Relaxed structures from a DFT study of the aqueous equilibrium [Ni(H2O)6]²⁺ + C6H8N3O2⁻ ⇌ [Ni(C6H8N3O2)(H2O)3]⁺ + 3 H2O; ligand, in any protonation state: L-histidinate

They can include metastable forms and fragments. Learned potentials proposed many of the starting structures.

A dissolved species (6 C, 16 H, 3 N, 1 Ni and 6 O atoms, charge +1, triplet), relaxed in B3LYP-D4 in a continuum of water:
32
pbc="F F F"
Ni -0.723 -0.714 -0.737
N -1.03 -0.712 1.336
C -0.221 0.163 2.211
C 1.272 0.047 1.851
C 1.628 0.706 0.557
C 2.611 1.631 0.293
N 2.501 1.93 -1.048
C 1.482 1.213 -1.562
N 0.933 0.462 -0.616
C -0.7 1.63 2.192
O -1.656 1.958 1.426
O -0.11 2.413 2.973
H -0.871 -1.681 1.621
H -2.023 -0.534 1.508
H -0.334 -0.169 3.257
H 1.873 0.494 2.653
H 1.529 -1.026 1.821
H 3.36 2.089 0.932
H 1.171 1.264 -2.602
O -2.401 -2.039 -0.88
O 0.477 -2.478 -0.668
O -0.589 -0.758 -2.874
O -2.051 0.898 -0.924
H -3.232 -1.547 -0.982
H 0.008 -3.253 -0.318
H -1.362 -1.172 -3.289
H -1.749 1.533 -1.59
H 3.086 2.581 -1.567
H -2.366 -2.635 -1.645
H -1.942 1.358 -0.035
H 0.172 -1.271 -3.192
H 1.257 -2.378 -0.098

A dissolved species (6 C, 14 H, 3 N, 1 Ni and 5 O atoms, charge +1, triplet), relaxed in B3LYP-D4 in a continuum of water:
29
pbc="F F F"
Ni -0.144 1.004 0.646
N -1.103 -0.668 1.406
C -0.131 -1.765 1.227
C -0.202 -2.312 -0.208
C 0.177 -1.342 -1.292
C 0.57 -1.621 -2.581
N 0.745 -0.403 -3.199
C 0.475 0.569 -2.306
N 0.127 0.034 -1.142
C 1.287 -1.251 1.558
O 1.474 0.011 1.47
O 2.166 -2.079 1.86
H -1.997 -0.905 0.97
H -1.293 -0.522 2.399
H -0.349 -2.6 1.91
H 0.44 -3.201 -0.279
H -1.235 -2.664 -0.371
H 0.73 -2.563 -3.098
H 0.549 1.631 -2.527
O -0.37 2.135 2.456
O 1.021 2.669 -0.001
O -1.901 2.017 -0.004
H 1.037 -0.256 -4.163
H 0.143 1.747 3.184
H -1.284 2.167 2.781
H 1.212 3.269 0.738
H 1.89 2.419 -0.355
H -2.318 1.566 -0.757
H -1.715 2.915 -0.325

A dissolved species (6 C, 12 H, 3 N, 1 Ni and 4 O atoms, charge +1, triplet), relaxed in B3LYP-D4 in a continuum of water:
26
pbc="F F F"
Ni 1.162 0.149 -0.884
N -0.539 0.844 -1.785
C -1.201 1.622 -0.715
C -1.972 0.684 0.229
C -1.14 -0.31 0.991
C -1.461 -0.983 2.146
N -0.396 -1.815 2.414
C 0.535 -1.64 1.457
N 0.112 -0.738 0.58
C -0.131 2.433 0.045
O 1.07 1.983 -0.017
O -0.476 3.438 0.685
H -0.299 1.454 -2.571
H -1.168 0.127 -2.155
H -1.925 2.334 -1.139
H -2.544 1.296 0.941
H -2.718 0.148 -0.384
H -2.341 -0.944 2.782
H 1.489 -2.161 1.431
O 3.115 -0.095 -0.258
O 1.486 -1.523 -2.095
H -0.317 -2.453 3.204
H 3.343 0.395 0.549
H 3.398 -1.011 -0.097
H 2.206 -1.437 -2.741
H 0.71 -1.798 -2.611

A dissolved species (6 C, 14 H, 3 N, 1 Ni and 5 O atoms, charge +1, triplet), relaxed in B3LYP-D4 in a continuum of water:
29
pbc="F F F"
Ni -1.07 -0.443 0.329
N -0.286 -1.095 -1.476
C 1.15 -1.306 -1.201
C 1.91 0.027 -1.291
C 1.515 1.073 -0.287
C 2.232 2.176 0.117
N 1.426 2.852 1.005
C 0.27 2.171 1.133
N 0.291 1.09 0.363
C 1.314 -1.948 0.193
O 0.355 -1.774 1.021
O 2.363 -2.57 0.444
H -0.41 -0.462 -2.269
H -0.729 -1.978 -1.738
H 1.596 -1.991 -1.937
H 1.758 0.419 -2.313
H 2.987 -0.173 -1.198
H 3.225 2.528 -0.151
H -0.544 2.476 1.786
O -2.601 0.824 -0.439
O -2.565 -1.976 0.39
O -1.744 0.033 2.3
H -2.173 -2.834 0.62
H -2.407 -0.606 2.609
H -2.237 1.535 -0.991
H -1.032 -0.005 2.958
H -3.011 -2.126 -0.46
H -3.244 0.369 -1.008
H 1.661 3.714 1.492

A dissolved species (6 C, 12 H, 3 N, 1 Ni and 4 O atoms, charge +1, singlet), relaxed in B3LYP-D4 in a continuum of water:
26
pbc="F F F"
Ni 0.187 -1.143 -0.78
N -1.475 -0.567 -0.041
C -1.647 0.909 -0.004
C -0.32 1.618 0.392
C 0.574 0.771 1.238
C 1.194 0.992 2.442
N 1.948 -0.134 2.698
C 1.786 -1.011 1.692
N 0.963 -0.485 0.791
C -2.154 1.439 -1.361
O -2.167 0.648 -2.355
O -2.513 2.635 -1.385
H -2.263 -0.99 -0.543
H -1.526 -0.937 0.913
H -2.416 1.136 0.75
H 0.23 1.88 -0.527
H -0.55 2.555 0.913
H 1.173 1.844 3.116
H 2.254 -1.991 1.645
O 1.866 -1.825 -1.435
O -0.748 -1.513 -2.412
H 2.532 -0.288 3.519
H 2.655 -1.339 -1.139
H 1.96 -1.926 -2.398
H -0.203 -1.584 -3.213
H -1.341 -0.69 -2.518

A dissolved species (6 C, 12 H, 3 N, 1 Ni and 4 O atoms, charge +1, singlet), relaxed in B3LYP-D4 in a continuum of water:
26
pbc="F F F"
Ni 1.053 0.698 -1.329
N -0.675 1.468 -1.418
C -1.087 1.746 -0.02
C -1.76 0.515 0.623
C -0.887 -0.66 0.93
C -0.511 -1.149 2.154
N 0.28 -2.254 1.923
C 0.399 -2.45 0.61
N -0.305 -1.504 -0.011
C 0.178 2.183 0.732
O 0.106 2.777 1.809
O 1.289 1.853 0.153
H -0.598 2.346 -1.943
H -1.371 0.898 -1.908
H -1.819 2.566 0.002
H -2.209 0.842 1.57
H -2.588 0.206 -0.035
H -0.752 -0.805 3.156
H 0.976 -3.236 0.128
O 0.684 -0.663 -2.522
O 2.871 0.045 -1.172
H 0.703 -2.845 2.639
H -0.259 -1.365 -1.042
H 0.083 -0.382 -3.227
H 2.976 -0.851 -1.534
H 3.224 0.019 -0.267

A dissolved species (6 C, 12 H, 3 N, 1 Ni and 4 O atoms, charge +1, singlet), relaxed in B3LYP-D4 in a continuum of water:
26
pbc="F F F"
Ni 0.196 -1.107 -0.795
N -1.471 -0.524 -0.076
C -1.631 0.954 -0.047
C -0.302 1.653 0.358
C 0.571 0.803 1.224
C 1.166 1.022 2.44
N 1.9 -0.111 2.718
C 1.751 -0.991 1.713
N 0.954 -0.46 0.791
C -2.121 1.482 -1.412
O -2.134 0.684 -2.401
O -2.466 2.681 -1.447
H -2.256 -0.943 -0.586
H -1.537 -0.89 0.879
H -2.405 1.192 0.698
H 0.263 1.9 -0.557
H -0.527 2.598 0.867
H 1.14 1.877 3.109
H 2.207 -1.977 1.682
O 1.878 -1.678 -1.544
O -0.711 -1.476 -2.44
H 2.464 -0.268 3.552
H 1.86 -2.537 -2.002
H 2.644 -1.704 -0.947
H -0.129 -1.524 -3.217
H -1.304 -0.655 -2.555

A dissolved species (6 C, 12 H, 3 N, 1 Ni and 4 O atoms, charge +1, singlet), relaxed in B3LYP-D4 in a continuum of water:
26
pbc="F F F"
Ni 1.305 -0.243 0.331
N -0.012 -1.5 -0.23
C -0.919 -0.993 -1.294
C -1.294 0.496 -1.047
C -1.265 0.881 0.397
C -2.187 1.483 1.214
N -1.572 1.639 2.438
C -0.324 1.143 2.37
N -0.11 0.682 1.143
C -0.28 -1.16 -2.689
O -1.035 -0.971 -3.665
O 0.952 -1.459 -2.76
H -0.566 -1.751 0.595
H 0.43 -2.37 -0.543
H -1.834 -1.604 -1.271
H -2.287 0.696 -1.467
H -0.576 1.137 -1.585
H -3.203 1.819 1.026
H 0.379 1.123 3.199
O 2.64 1.032 0.893
O 2.604 -1.065 -0.813
H -1.99 2.058 3.268
H 2.049 -1.303 -1.636
H 2.56 1.418 1.782
H 3.554 0.708 0.815
H 2.979 -1.895 -0.472

A dissolved species with 12 outer waters (6 C, 38 H, 3 N, 1 Ni and 17 O atoms, charge +1, triplet), relaxed in B3LYP-D4 in a continuum of water:
65
pbc="F F F"
Ni 0.224 0.375 -0.469
N -0.89 -1.312 0.019
C -0.067 -2.464 -0.387
C -0.216 -2.73 -1.895
C 0.252 -1.627 -2.802
C 0.597 -1.718 -4.131
N 0.911 -0.438 -4.531
C 0.768 0.384 -3.472
N 0.367 -0.303 -2.412
C 1.397 -2.184 -0.013
O 1.753 -0.967 0.031
O 2.17 -3.145 0.218
H -1.813 -1.356 -0.426
H -1.035 -1.34 1.032
H -0.376 -3.378 0.141
H 0.318 -3.656 -2.147
H -1.286 -2.931 -2.078
H 0.642 -2.566 -4.808
H 0.964 1.453 -3.505
O 0.255 1.069 1.544
O 1.624 1.95 -0.856
O -1.4 1.651 -0.89
H 1.211 -0.157 -5.463
H 0.907 0.544 2.07
H -0.611 0.937 2.015
H 1.356 2.762 -0.398
H 2.48 1.681 -0.438
H -1.765 1.466 -1.788
H -1.181 2.622 -0.854
O -0.832 4.259 -0.587
H -0.171 4.606 -1.205
H -0.373 4.207 0.287
O 0.278 3.757 1.863
H 1.136 4.121 2.127
H 0.414 2.78 1.758
O -2.592 0.856 -3.232
H -2.015 0.565 -3.955
H -3.256 1.426 -3.651
O -2.082 0.826 2.9
H -2.048 1.733 3.288
H -2.727 0.878 2.154
O 3.774 -2.224 2.261
H 3.318 -2.595 1.466
H 4.539 -1.746 1.907
O -3.572 0.949 0.607
H -4.263 1.627 0.565
H -2.813 1.308 0.081
O -0.768 -1.666 3.2
H 0.161 -1.354 3.202
H -1.289 -0.838 3.209
O 1.399 -5.766 -0.107
H 2.16 -6.188 -0.532
H 1.665 -4.821 0.001
O 1.828 -0.505 3.137
H 2.567 -1.093 2.832
H 2.1 -0.165 4.002
O -3.675 -1.053 -1.401
H -3.319 -0.486 -2.115
H -3.799 -0.425 -0.658
O 3.806 0.755 0.285
H 3.212 -0.033 0.298
H 3.92 0.997 1.216
O -1.777 3.449 3.722
H -1.01 3.661 3.141
H -1.453 3.579 4.626
